Relaxed structures from a DFT study of H on Se's site in free-standing monolayer 2H-MoSe2

They can include metastable forms and reference structures, such as a clean host or a free molecule. Learned potentials proposed many of the starting structures, and made any amorphous part.

A slab (HMo36Se71, charge -1), relaxed in HSE06:
108
Lattice="19.6876 0 0 -9.8438 17.05 0 0 0 19" pbc="T T F"
Se -0.014 1.902 7.755
Se 16.364 1.883 7.834
Se -1.65 4.775 7.836
Se 3.297 1.888 7.856
Se 6.562 1.897 7.924
Se 9.838 1.896 7.938
Se 13.108 1.893 7.919
Se 1.646 4.746 7.864
Se 4.92 4.74 7.923
Se 8.198 4.739 7.943
Se 11.476 4.739 7.939
Se 14.756 4.741 7.913
Se -3.288 7.592 7.919
Se 0.002 7.591 7.915
Se 3.281 7.579 7.933
Se 6.559 7.581 7.947
Se 9.838 7.582 7.95
Se 13.119 7.584 7.939
Se -4.926 10.424 7.939
Se -1.641 10.425 7.934
Se 1.641 10.423 7.938
Se 4.921 10.42 7.948
Se 8.199 10.422 7.947
Se 11.48 10.423 7.943
Se -6.565 13.261 7.924
Se -3.277 13.257 7.931
Se 0 13.26 7.938
Se 3.277 13.257 7.938
Se 6.56 13.26 7.932
Se 9.84 13.263 7.923
Se -8.192 16.097 7.858
Se -4.903 16.092 7.9
Se -1.635 16.101 7.931
Se 1.634 16.1 7.933
Se 4.909 16.094 7.914
Se 8.195 16.092 7.862
Mo 1.601 2.809 9.45
Mo 18.038 2.84 9.408
Mo 3.284 0.003 9.518
Mo 16.421 0.007 9.527
Mo -0.003 0.053 9.45
Mo 14.774 2.834 9.543
Mo -3.271 5.679 9.543
Mo 0.003 5.665 9.528
Mo 9.842 -0.001 9.585
Mo 13.124 0.002 9.571
Mo 4.9 2.837 9.554
Mo 8.194 2.84 9.586
Mo 11.484 2.841 9.583
Mo 3.261 5.665 9.561
Mo 6.552 5.681 9.588
Mo 9.839 5.684 9.594
Mo 13.125 5.683 9.579
Mo -4.922 8.525 9.584
Mo -1.642 8.523 9.572
Mo 1.637 8.523 9.578
Mo 4.914 8.521 9.594
Mo 8.198 8.529 9.598
Mo 11.482 8.529 9.594
Mo -6.566 11.376 9.586
Mo -3.282 11.368 9.585
Mo -0.001 11.366 9.587
Mo 3.278 11.368 9.592
Mo 6.562 11.375 9.593
Mo 9.84 11.378 9.588
Mo -8.211 14.232 9.554
Mo -4.923 14.213 9.569
Mo -1.642 14.209 9.584
Mo 1.64 14.209 9.587
Mo 4.921 14.212 9.577
Mo 8.207 14.236 9.56
Mo -3.285 17.048 9.569
H 0.355 1.709 10.38
Se 3.195 1.89 11.163
Se 6.53 1.892 11.218
Se 9.84 1.894 11.234
Se 13.15 1.897 11.216
Se 16.49 1.904 11.153
Se 1.589 4.646 11.171
Se -1.608 4.653 11.15
Se 4.892 4.718 11.217
Se 8.192 4.731 11.238
Se 11.491 4.734 11.235
Se 14.79 4.722 11.2
Se -0.005 7.542 11.205
Se 3.262 7.55 11.227
Se -3.271 7.553 11.217
Se 6.552 7.573 11.243
Se 9.842 7.579 11.245
Se 13.131 7.573 11.235
Se -4.924 10.422 11.234
Se -1.643 10.41 11.231
Se 1.636 10.411 11.236
Se 4.919 10.421 11.241
Se 8.203 10.432 11.243
Se 11.482 10.433 11.238
Se -6.577 13.292 11.218
Se -3.29 13.267 11.229
Se -0.003 13.262 11.235
Se 3.285 13.269 11.236
Se 6.576 13.292 11.226
Se 9.844 13.298 11.216
Se -4.947 16.118 11.202
Se -1.65 16.107 11.229
Se 1.647 16.108 11.231
Se 4.948 16.123 11.204
Se -8.246 16.184 11.16
Se 8.25 16.192 11.173

A slab (HMo36Se71, charge -2, net moment 1 μB), relaxed in r2SCAN+rVV10:
108
Lattice="19.822 0 0 -9.911 17.1663 0 0 0 19" pbc="T T F"
Se -0.008 1.908 7.722
Se 3.337 1.888 7.855
Se 6.608 1.902 7.943
Se 13.2 1.906 7.939
Se 16.475 1.9 7.853
Se -1.669 4.793 7.857
Se 1.644 4.755 7.884
Se 4.947 4.762 7.937
Se 14.851 4.772 7.926
Se -3.313 7.633 7.938
Se -0.003 7.636 7.919
Se 3.297 7.624 7.941
Se -1.653 10.49 7.948
Se -3.294 13.339 7.946
Se -6.608 13.35 7.944
Se 6.605 13.355 7.943
Se 9.908 13.361 7.939
Se -8.233 16.196 7.861
Se -4.923 16.19 7.908
Se -1.64 16.202 7.946
Se 1.646 16.205 7.948
Se 4.938 16.203 7.918
Se 8.26 16.224 7.886
Se 9.905 1.904 7.959
Se 8.251 4.766 7.963
Se 11.551 4.768 7.961
Se 6.599 7.627 7.966
Se 9.902 7.631 7.971
Se 13.205 7.634 7.961
Se -4.96 10.49 7.959
Se 1.651 10.489 7.951
Se 4.953 10.488 7.963
Se 8.254 10.495 7.967
Se 11.557 10.495 7.964
Se 0.002 13.344 7.952
Se 3.298 13.344 7.951
Mo 18.176 2.837 9.422
Mo 16.507 0.025 9.54
Mo 0.063 0.082 9.46
Mo 1.624 2.754 9.451
Mo -0.025 5.704 9.54
Mo -6.586 17.157 9.535
Mo 4.926 2.843 9.576
Mo 8.249 2.854 9.612
Mo 11.562 2.856 9.611
Mo 14.877 2.856 9.568
Mo 3.28 5.7 9.573
Mo 6.59 5.711 9.612
Mo 9.902 5.719 9.622
Mo 13.212 5.719 9.606
Mo 16.523 5.706 9.567
Mo -4.955 8.579 9.611
Mo -1.65 8.576 9.593
Mo 1.641 8.574 9.596
Mo 4.94 8.576 9.615
Mo 8.25 8.586 9.625
Mo 11.558 8.587 9.622
Mo -3.301 11.439 9.609
Mo -0.001 11.438 9.608
Mo 3.298 11.442 9.613
Mo -6.61 11.452 9.613
Mo 6.602 11.456 9.615
Mo 9.908 11.462 9.613
Mo -8.263 14.337 9.577
Mo -4.945 14.303 9.591
Mo -1.648 14.298 9.606
Mo 1.651 14.301 9.608
Mo 4.951 14.311 9.596
Mo 8.261 14.335 9.575
Mo -3.3 17.151 9.591
Mo 0 17.159 9.609
Mo 3.303 17.159 9.592
H -0.128 1.978 10.304
Se 3.208 1.874 11.206
Se 6.57 1.895 11.248
Se 13.243 1.902 11.247
Se 16.612 1.918 11.184
Se 1.592 4.637 11.16
Se -1.619 4.663 11.175
Se 4.91 4.741 11.242
Se 14.888 4.751 11.235
Se -3.288 7.598 11.247
Se -0.007 7.582 11.231
Se -6.62 13.386 11.248
Se 9.908 13.403 11.243
Se -4.971 16.218 11.231
Se 4.983 16.233 11.231
Se -8.282 16.312 11.204
Se 8.329 16.327 11.165
Se 9.907 1.9 11.266
Se 8.24 4.758 11.271
Se 11.567 4.761 11.268
Se 3.273 7.593 11.253
Se 6.588 7.62 11.271
Se 9.904 7.63 11.278
Se 13.219 7.623 11.268
Se -4.956 10.49 11.266
Se -1.651 10.473 11.261
Se 1.646 10.474 11.263
Se 4.949 10.49 11.269
Se 8.255 10.508 11.272
Se 11.558 10.508 11.271
Se 0.001 13.345 11.264
Se -3.306 13.35 11.261
Se 3.309 13.356 11.263
Se 6.618 13.39 11.254
Se -1.657 16.208 11.261
Se 1.661 16.212 11.261

A slab (HMo36Se71, charge -2, net moment 1 μB), relaxed in r2SCAN+rVV10:
108
Lattice="19.822 0 0 -9.911 17.1663 0 0 0 19" pbc="T T F"
Se -0.005 1.909 7.721
Se 3.343 1.891 7.855
Se 6.613 1.904 7.945
Se 13.204 1.908 7.939
Se 16.482 1.903 7.855
Se -1.666 4.798 7.857
Se 1.646 4.752 7.888
Se 4.951 4.764 7.938
Se 14.855 4.775 7.926
Se -3.309 7.636 7.94
Se 0 7.639 7.92
Se 3.3 7.624 7.942
Se -1.649 10.492 7.949
Se -3.29 13.342 7.948
Se -6.604 13.354 7.945
Se 6.607 13.356 7.943
Se 9.912 13.363 7.94
Se -8.231 16.2 7.864
Se -4.919 16.193 7.91
Se -1.637 16.205 7.947
Se 1.649 16.208 7.949
Se 4.943 16.205 7.919
Se 8.26 16.221 7.883
Se 9.91 1.907 7.96
Se 8.255 4.768 7.964
Se 11.555 4.77 7.961
Se 6.603 7.63 7.967
Se 9.906 7.634 7.972
Se 13.209 7.636 7.962
Se -4.957 10.493 7.96
Se 1.655 10.492 7.952
Se 4.956 10.489 7.963
Se 8.258 10.497 7.967
Se 11.561 10.498 7.965
Se 0.006 13.347 7.953
Se 3.302 13.346 7.952
Mo -1.636 2.845 9.423
Mo 16.514 0.025 9.541
Mo 0.055 0.083 9.46
Mo 1.631 2.746 9.452
Mo -0.025 5.708 9.542
Mo -6.58 17.164 9.535
Mo 4.931 2.846 9.577
Mo 8.253 2.856 9.613
Mo 11.566 2.858 9.611
Mo 14.881 2.858 9.568
Mo -3.296 5.708 9.569
Mo 3.283 5.7 9.574
Mo 6.594 5.713 9.612
Mo 9.906 5.721 9.623
Mo 13.216 5.721 9.607
Mo -4.951 8.582 9.611
Mo -1.646 8.579 9.594
Mo 1.645 8.576 9.596
Mo 4.943 8.577 9.615
Mo 8.254 8.588 9.625
Mo 11.562 8.59 9.623
Mo -3.297 11.442 9.611
Mo 0.002 11.44 9.609
Mo 3.302 11.444 9.613
Mo -6.607 11.455 9.614
Mo 6.605 11.457 9.616
Mo 9.911 11.464 9.614
Mo -8.26 14.34 9.579
Mo -4.941 14.306 9.593
Mo -1.644 14.301 9.608
Mo 1.655 14.303 9.609
Mo 4.955 14.313 9.596
Mo 8.264 14.335 9.576
Mo -3.296 17.154 9.592
Mo 0.004 17.161 9.61
Mo 3.307 17.162 9.593
H -0.122 1.984 10.301
Se 3.214 1.877 11.211
Se 6.575 1.897 11.249
Se 13.248 1.905 11.248
Se 16.619 1.922 11.182
Se 1.594 4.635 11.158
Se -1.617 4.668 11.179
Se 4.914 4.744 11.243
Se 14.892 4.752 11.236
Se -3.285 7.601 11.248
Se -0.003 7.585 11.232
Se -6.617 13.389 11.249
Se 9.911 13.405 11.245
Se -4.968 16.222 11.232
Se 4.988 16.236 11.232
Se -8.281 16.318 11.201
Se 8.329 16.325 11.17
Se 9.912 1.903 11.267
Se 8.244 4.761 11.272
Se 11.57 4.764 11.269
Se 3.277 7.593 11.254
Se 6.592 7.622 11.272
Se 9.908 7.632 11.279
Se 13.223 7.626 11.269
Se -4.952 10.493 11.267
Se -1.647 10.476 11.262
Se 1.65 10.476 11.263
Se 4.952 10.491 11.27
Se 8.258 10.51 11.273
Se 11.562 10.51 11.272
Se 0.004 13.348 11.265
Se -3.302 13.353 11.262
Se 3.313 13.358 11.264
Se 6.621 13.391 11.254
Se -1.653 16.211 11.262
Se 1.665 16.214 11.262

A slab (HMo36Se71, charge -2, net moment 3 μB), relaxed in r2SCAN+rVV10:
108
Lattice="19.822 0 0 -9.911 17.1663 0 0 0 19" pbc="T T F"
Se 0 1.907 7.724
Se 3.32 1.905 7.864
Se 6.609 1.909 7.943
Se 13.214 1.909 7.943
Se 16.502 1.904 7.863
Se -1.657 4.781 7.866
Se 1.658 4.782 7.866
Se 4.958 4.769 7.936
Se 14.866 4.769 7.936
Se -3.306 7.631 7.941
Se 0.001 7.642 7.924
Se 3.308 7.632 7.941
Se -6.607 13.349 7.943
Se 6.608 13.349 7.942
Se 9.912 13.349 7.935
Se -8.25 16.202 7.867
Se -4.943 16.204 7.923
Se 4.943 16.204 7.922
Se 8.25 16.202 7.866
Se 9.912 1.909 7.962
Se 8.261 4.769 7.963
Se 11.562 4.769 7.964
Se 6.608 7.63 7.964
Se 9.912 7.629 7.972
Se 13.215 7.63 7.964
Se -4.956 10.488 7.962
Se -1.652 10.494 7.952
Se 1.653 10.494 7.952
Se 4.957 10.488 7.961
Se 8.26 10.49 7.965
Se 11.564 10.49 7.965
Se -3.301 13.348 7.952
Se 3.302 13.348 7.952
Se 0 13.35 7.956
Se -1.647 16.212 7.952
Se 1.647 16.212 7.951
Mo 0 0.064 9.448
Mo -1.601 2.827 9.447
Mo 1.602 2.827 9.447
Mo 3.29 0.011 9.539
Mo 16.532 0.011 9.539
Mo 0 5.701 9.539
Mo 6.6 -0.001 9.594
Mo 9.911 -0.001 9.61
Mo 13.222 -0.001 9.593
Mo 4.928 2.854 9.573
Mo 8.249 2.858 9.612
Mo 11.574 2.858 9.612
Mo 14.895 2.853 9.573
Mo -3.283 5.705 9.573
Mo 3.285 5.705 9.573
Mo 6.599 5.716 9.61
Mo 9.912 5.72 9.622
Mo 13.224 5.716 9.61
Mo -4.947 8.576 9.612
Mo -1.651 8.576 9.594
Mo 1.652 8.576 9.594
Mo 4.948 8.577 9.612
Mo 8.259 8.584 9.622
Mo 11.565 8.584 9.622
Mo -3.303 11.444 9.611
Mo 0 11.442 9.608
Mo 3.304 11.444 9.61
Mo -6.607 11.454 9.612
Mo 6.607 11.453 9.612
Mo 9.912 11.456 9.61
Mo -8.267 14.332 9.574
Mo -4.96 14.311 9.594
Mo -1.652 14.306 9.608
Mo 1.653 14.306 9.608
Mo 4.961 14.31 9.593
Mo 8.268 14.331 9.573
H -0.004 1.906 10.317
Se 3.198 1.909 11.185
Se 6.57 1.906 11.247
Se 13.254 1.906 11.247
Se 16.624 1.909 11.184
Se -1.6 4.672 11.182
Se 1.601 4.673 11.181
Se 4.922 4.749 11.239
Se 14.902 4.748 11.239
Se -3.284 7.598 11.249
Se 0.001 7.588 11.226
Se 3.286 7.598 11.249
Se -6.624 13.385 11.248
Se 6.625 13.384 11.247
Se 9.911 13.39 11.24
Se -4.99 16.232 11.228
Se 4.99 16.232 11.227
Se -8.315 16.307 11.181
Se 8.314 16.305 11.181
Se 9.912 1.906 11.263
Se 8.249 4.763 11.269
Se 11.574 4.762 11.269
Se 6.596 7.622 11.268
Se 9.912 7.628 11.276
Se 13.227 7.622 11.269
Se -4.953 10.49 11.265
Se -1.649 10.479 11.259
Se 1.65 10.478 11.258
Se 4.954 10.49 11.265
Se 8.26 10.504 11.268
Se 11.563 10.504 11.268
Se -3.313 13.359 11.258
Se 0.001 13.351 11.262
Se 3.314 13.359 11.258
Se -1.662 16.217 11.258
Se 1.662 16.217 11.258

A slab (HMo36Se71, charge +1), relaxed in HSE06:
108
Lattice="19.6876 0 0 -9.8438 17.05 0 0 0 19" pbc="T T F"
Se 0.004 1.892 7.756
Se 3.273 1.919 7.868
Se 6.562 1.902 7.923
Se 9.847 1.899 7.934
Se 13.132 1.902 7.923
Se 16.422 1.919 7.87
Se -1.654 4.71 7.87
Se 1.659 4.712 7.868
Se 4.929 4.737 7.92
Se 8.208 4.738 7.937
Se 11.486 4.738 7.938
Se 14.764 4.737 7.922
Se -3.285 7.568 7.924
Se 0.002 7.569 7.908
Se 3.29 7.569 7.921
Se 6.57 7.575 7.936
Se 9.847 7.576 7.942
Se 13.124 7.575 7.938
Se -4.925 10.414 7.934
Se -1.642 10.414 7.924
Se 1.646 10.414 7.923
Se 4.93 10.415 7.932
Se 8.209 10.414 7.935
Se 11.485 10.414 7.937
Se -6.569 13.257 7.922
Se -3.283 13.258 7.924
Se 0.002 13.26 7.925
Se 3.288 13.259 7.923
Se 6.575 13.258 7.921
Se 9.847 13.254 7.92
Se -8.228 16.098 7.868
Se -4.925 16.105 7.909
Se -1.639 16.106 7.924
Se 1.645 16.106 7.924
Se 4.93 16.106 7.908
Se 8.233 16.099 7.867
Mo 3.237 0.025 9.521
Mo 16.456 0.026 9.522
Mo 0.003 0.074 9.475
Mo -1.569 2.8 9.478
Mo 1.578 2.802 9.475
Mo 0.003 5.628 9.522
Mo 6.552 0.007 9.567
Mo 9.846 0.001 9.577
Mo 13.141 0.007 9.567
Mo 4.897 2.84 9.562
Mo 8.198 2.843 9.583
Mo 11.495 2.843 9.584
Mo 14.797 2.84 9.564
Mo -3.264 5.657 9.564
Mo 3.27 5.658 9.562
Mo 6.56 5.679 9.584
Mo 9.847 5.681 9.592
Mo 13.133 5.679 9.586
Mo -4.917 8.515 9.584
Mo -1.638 8.508 9.567
Mo 1.644 8.508 9.565
Mo 4.923 8.515 9.581
Mo 8.205 8.524 9.591
Mo 11.487 8.523 9.592
Mo -6.566 11.371 9.583
Mo -3.281 11.364 9.577
Mo 0.003 11.359 9.572
Mo 3.286 11.364 9.575
Mo 6.571 11.371 9.581
Mo 9.846 11.37 9.584
Mo -8.214 14.23 9.562
Mo -4.933 14.214 9.567
Mo -1.643 14.21 9.573
Mo 1.648 14.21 9.572
Mo 4.938 14.214 9.565
Mo 8.219 14.231 9.561
H 0.004 1.892 10.401
Se 3.193 1.897 11.173
Se 6.538 1.893 11.221
Se 9.846 1.892 11.231
Se 13.155 1.893 11.222
Se 16.501 1.896 11.175
Se -1.594 4.653 11.175
Se 1.601 4.654 11.172
Se 4.907 4.725 11.223
Se 8.199 4.732 11.239
Se 11.493 4.731 11.24
Se 14.787 4.724 11.225
Se 0.003 7.526 11.195
Se -3.265 7.553 11.222
Se 3.271 7.553 11.22
Se 6.559 7.573 11.238
Se 9.846 7.577 11.244
Se 13.133 7.573 11.24
Se -4.919 10.418 11.231
Se -1.636 10.405 11.221
Se 1.642 10.405 11.219
Se 4.924 10.418 11.228
Se 8.206 10.425 11.238
Se 11.486 10.425 11.239
Se -6.574 13.283 11.221
Se -3.289 13.267 11.221
Se 0.003 13.259 11.22
Se 3.294 13.267 11.219
Se 6.579 13.282 11.219
Se 9.846 13.28 11.223
Se -4.963 16.126 11.195
Se -1.65 16.106 11.221
Se 1.655 16.106 11.221
Se 4.968 16.125 11.194
Se -8.249 16.178 11.173
Se 8.254 16.178 11.172

A slab (HMo36Se71, net moment 1 μB), relaxed in HSE06:
108
Lattice="19.6876 0 0 -9.8438 17.05 0 0 0 19" pbc="T T F"
Se -0.015 1.903 7.756
Se 16.367 1.885 7.824
Se -1.651 4.775 7.825
Se 3.278 1.909 7.86
Se 6.559 1.901 7.92
Se 9.837 1.897 7.928
Se 13.109 1.894 7.908
Se 1.65 4.711 7.884
Se 4.922 4.738 7.925
Se 8.198 4.74 7.937
Se 11.474 4.74 7.928
Se 14.753 4.744 7.898
Se -3.289 7.592 7.908
Se 0.007 7.582 7.909
Se 3.284 7.569 7.933
Se 6.561 7.579 7.946
Se 9.837 7.582 7.943
Se 13.117 7.585 7.928
Se -4.928 10.425 7.929
Se -1.639 10.422 7.924
Se 1.647 10.418 7.934
Se 4.927 10.417 7.947
Se 8.202 10.421 7.946
Se 11.479 10.422 7.937
Se -6.57 13.262 7.921
Se -3.279 13.259 7.921
Se 0.004 13.259 7.929
Se 3.286 13.257 7.934
Se 6.572 13.264 7.934
Se 9.843 13.261 7.926
Se -8.218 16.099 7.861
Se -4.913 16.098 7.898
Se -1.637 16.103 7.921
Se 1.64 16.1 7.924
Se 4.922 16.095 7.909
Se 8.23 16.108 7.885
Mo 18.038 2.846 9.397
Mo 3.257 0.014 9.514
Mo 16.434 0.017 9.522
Mo 0.054 0.087 9.479
Mo 1.595 2.751 9.478
Mo 14.776 2.838 9.532
Mo -3.273 5.677 9.532
Mo 0 5.651 9.522
Mo 6.556 0.003 9.561
Mo 9.843 0.001 9.574
Mo 13.132 0.005 9.562
Mo 4.895 2.834 9.561
Mo 8.194 2.842 9.58
Mo 11.485 2.842 9.573
Mo 3.267 5.654 9.567
Mo 6.555 5.677 9.589
Mo 9.84 5.683 9.588
Mo 13.125 5.684 9.567
Mo -4.922 8.525 9.573
Mo -1.641 8.517 9.562
Mo 1.639 8.514 9.575
Mo 4.917 8.517 9.594
Mo 8.201 8.527 9.597
Mo 11.483 8.529 9.588
Mo -6.567 11.375 9.58
Mo -3.282 11.367 9.575
Mo 0.001 11.363 9.579
Mo 3.283 11.366 9.589
Mo 6.568 11.376 9.594
Mo 9.845 11.377 9.589
Mo -8.21 14.236 9.562
Mo -4.928 14.213 9.562
Mo -1.642 14.21 9.572
Mo 1.644 14.21 9.579
Mo 4.93 14.216 9.575
Mo 8.221 14.236 9.567
H 0.275 1.738 10.434
Se 16.488 1.915 11.146
Se -1.617 4.655 11.145
Se 3.205 1.875 11.183
Se 6.537 1.89 11.216
Se 9.844 1.894 11.225
Se 13.151 1.9 11.206
Se 1.589 4.632 11.161
Se 4.9 4.717 11.225
Se 8.198 4.73 11.237
Se 11.493 4.733 11.227
Se 14.787 4.724 11.191
Se -0.006 7.535 11.199
Se 3.263 7.547 11.228
Se -3.273 7.552 11.206
Se 6.556 7.571 11.244
Se 9.846 7.577 11.242
Se 13.132 7.572 11.227
Se -4.921 10.42 11.225
Se -1.642 10.407 11.221
Se 1.636 10.409 11.23
Se 4.922 10.42 11.241
Se 8.206 10.429 11.244
Se 11.487 10.428 11.237
Se -6.571 13.286 11.217
Se -3.289 13.267 11.219
Se -0.002 13.262 11.225
Se 3.289 13.271 11.23
Se 6.58 13.293 11.228
Se 9.849 13.29 11.226
Se -4.952 16.12 11.191
Se -1.649 16.107 11.218
Se 1.651 16.111 11.221
Se 4.957 16.13 11.198
Se -8.224 16.179 11.183
Se 8.267 16.2 11.161

A slab (HMo36Se71, charge -1, net moment 2 μB), relaxed in HSE06:
108
Lattice="19.6876 0 0 -9.8438 17.05 0 0 0 19" pbc="T T F"
Se 0.002 1.893 7.737
Se 3.301 1.887 7.872
Se 6.569 1.893 7.944
Se 13.124 1.893 7.944
Se 16.391 1.887 7.871
Se 4.928 4.736 7.937
Se 14.766 4.736 7.936
Se -1.642 4.753 7.871
Se 1.648 4.753 7.871
Se -3.281 7.579 7.944
Se 0.003 7.594 7.926
Se 3.286 7.579 7.944
Se -6.558 13.256 7.944
Se 6.564 13.256 7.944
Se 9.847 13.256 7.937
Se -8.187 16.089 7.872
Se -4.905 16.093 7.926
Se 4.91 16.092 7.926
Se 8.192 16.088 7.871
Se 9.847 1.894 7.96
Se 8.207 4.735 7.961
Se 11.486 4.734 7.961
Se 6.566 7.577 7.961
Se 9.847 7.576 7.968
Se 13.127 7.577 7.961
Se -4.92 10.417 7.96
Se -1.639 10.423 7.952
Se 1.644 10.423 7.952
Se 4.926 10.417 7.96
Se 8.206 10.417 7.961
Se 11.488 10.417 7.961
Se -3.275 13.256 7.952
Se 0.003 13.259 7.956
Se 3.28 13.256 7.952
Se -1.633 16.099 7.952
Se 1.638 16.099 7.952
Mo 0.002 0.05 9.449
Mo -1.594 2.815 9.448
Mo 1.598 2.815 9.449
Mo 3.275 0.004 9.541
Mo 16.418 0.003 9.54
Mo 0.003 5.671 9.54
Mo 4.903 2.835 9.571
Mo 8.2 2.838 9.606
Mo 11.493 2.838 9.606
Mo 14.79 2.835 9.57
Mo -3.263 5.665 9.57
Mo 3.269 5.665 9.571
Mo 6.559 5.678 9.603
Mo 9.847 5.68 9.614
Mo 13.135 5.678 9.603
Mo -4.914 8.519 9.606
Mo -1.635 8.521 9.59
Mo 1.641 8.521 9.59
Mo 4.92 8.519 9.606
Mo 8.204 8.524 9.614
Mo 11.489 8.524 9.614
Mo -6.561 11.371 9.606
Mo -3.277 11.366 9.605
Mo 0.003 11.364 9.604
Mo 3.283 11.366 9.605
Mo 6.567 11.371 9.606
Mo 9.847 11.373 9.603
Mo -8.207 14.228 9.571
Mo -4.92 14.21 9.59
Mo -1.638 14.207 9.604
Mo 1.644 14.207 9.604
Mo 4.925 14.21 9.59
Mo 8.213 14.228 9.571
Mo -3.282 17.047 9.591
Mo 0.003 17.047 9.605
Mo 3.288 17.047 9.59
H 0.004 1.892 10.314
Se 3.185 1.896 11.176
Se 6.532 1.892 11.238
Se 13.161 1.892 11.237
Se 16.508 1.895 11.176
Se -1.59 4.648 11.176
Se 1.596 4.648 11.177
Se 4.895 4.717 11.231
Se 14.799 4.717 11.23
Se -3.261 7.548 11.237
Se 0.003 7.543 11.221
Se 3.267 7.548 11.238
Se -1.636 10.408 11.25
Se 1.642 10.408 11.25
Se -6.576 13.288 11.238
Se -3.286 13.265 11.25
Se 3.292 13.265 11.25
Se 6.581 13.288 11.238
Se 9.847 13.294 11.231
Se -4.948 16.118 11.221
Se -1.647 16.105 11.25
Se 1.652 16.105 11.25
Se 4.954 16.118 11.221
Se -8.252 16.185 11.176
Se 8.257 16.186 11.177
Se 9.847 1.892 11.254
Se 8.196 4.73 11.257
Se 11.497 4.73 11.257
Se 6.556 7.57 11.257
Se 9.847 7.576 11.263
Se 13.137 7.57 11.257
Se -4.918 10.418 11.254
Se 4.924 10.418 11.254
Se 8.207 10.429 11.257
Se 11.486 10.429 11.257
Se 0.003 13.259 11.253

A slab (HMo36Se71, charge -2, net moment 1 μB), relaxed in HSE06:
108
Lattice="19.6876 0 0 -9.8438 17.05 0 0 0 19" pbc="T T F"
Se -0.003 1.897 7.731
Se 3.329 1.874 7.858
Se 6.572 1.891 7.95
Se 13.112 1.894 7.946
Se 16.361 1.886 7.859
Se 1.635 4.726 7.891
Se 4.92 4.733 7.942
Se 14.752 4.743 7.933
Se -1.654 4.767 7.865
Se -3.287 7.586 7.946
Se 0 7.585 7.929
Se 3.28 7.575 7.947
Se 6.562 13.266 7.949
Se 9.845 13.274 7.946
Se -8.17 16.09 7.87
Se -4.877 16.079 7.914
Se 4.906 16.094 7.926
Se 8.201 16.115 7.89
Se 9.843 1.893 7.965
Se 8.2 4.736 7.968
Se 11.476 4.738 7.967
Se 6.56 7.579 7.971
Se 9.839 7.583 7.977
Se 13.119 7.585 7.967
Se -4.922 10.422 7.966
Se -1.637 10.42 7.956
Se 1.644 10.419 7.959
Se 4.923 10.419 7.969
Se 8.203 10.427 7.972
Se 11.483 10.428 7.97
Se -3.266 13.249 7.954
Se -6.558 13.263 7.952
Se 0.007 13.255 7.96
Se 3.28 13.255 7.958
Se -1.622 16.094 7.953
Se 1.639 16.096 7.955
Mo 1.632 2.732 9.443
Mo 18.049 2.82 9.423
Mo 16.395 0.028 9.54
Mo 0.06 0.081 9.458
Mo -0.023 5.667 9.541
Mo -6.522 17.041 9.534
Mo 4.902 2.828 9.575
Mo 8.2 2.837 9.611
Mo 11.486 2.84 9.61
Mo 14.777 2.84 9.568
Mo -3.276 5.671 9.567
Mo 3.265 5.665 9.57
Mo 6.552 5.676 9.61
Mo 9.839 5.684 9.62
Mo 13.124 5.684 9.605
Mo -4.919 8.524 9.61
Mo -1.636 8.52 9.593
Mo 1.636 8.516 9.595
Mo 4.911 8.52 9.613
Mo 8.198 8.531 9.622
Mo 11.483 8.533 9.621
Mo -6.561 11.377 9.612
Mo -3.274 11.363 9.61
Mo 0.003 11.362 9.609
Mo 3.281 11.365 9.612
Mo 6.562 11.38 9.614
Mo 9.845 11.386 9.612
Mo -8.203 14.241 9.578
Mo -4.905 14.207 9.591
Mo -1.631 14.202 9.607
Mo 1.644 14.206 9.609
Mo 4.922 14.215 9.596
Mo 8.207 14.238 9.574
Mo -3.269 17.037 9.591
Mo 0.006 17.045 9.609
Mo 3.283 17.046 9.593
H -0.172 1.983 10.303
Se 1.59 4.605 11.148
Se 3.197 1.861 11.2
Se 6.532 1.885 11.239
Se 13.156 1.893 11.239
Se 16.497 1.908 11.177
Se -1.61 4.636 11.168
Se 4.883 4.713 11.232
Se 14.789 4.722 11.227
Se -3.264 7.549 11.239
Se -0.002 7.532 11.224
Se 3.258 7.542 11.245
Se -6.572 13.298 11.24
Se 6.578 13.3 11.245
Se 9.844 13.315 11.236
Se -4.927 16.108 11.226
Se 4.952 16.125 11.225
Se -8.218 16.207 11.193
Se 8.272 16.215 11.159
Se 9.845 1.89 11.259
Se 8.19 4.729 11.263
Se 11.491 4.733 11.26
Se 6.549 7.571 11.262
Se 9.841 7.582 11.269
Se 13.132 7.575 11.26
Se -4.919 10.422 11.259
Se -1.635 10.404 11.254
Se 1.64 10.404 11.255
Se 4.92 10.42 11.261
Se 8.203 10.439 11.263
Se 11.484 10.439 11.263
Se -3.278 13.261 11.254
Se 0.006 13.256 11.258
Se 3.291 13.266 11.255
Se -1.639 16.1 11.253
Se 1.654 16.104 11.254
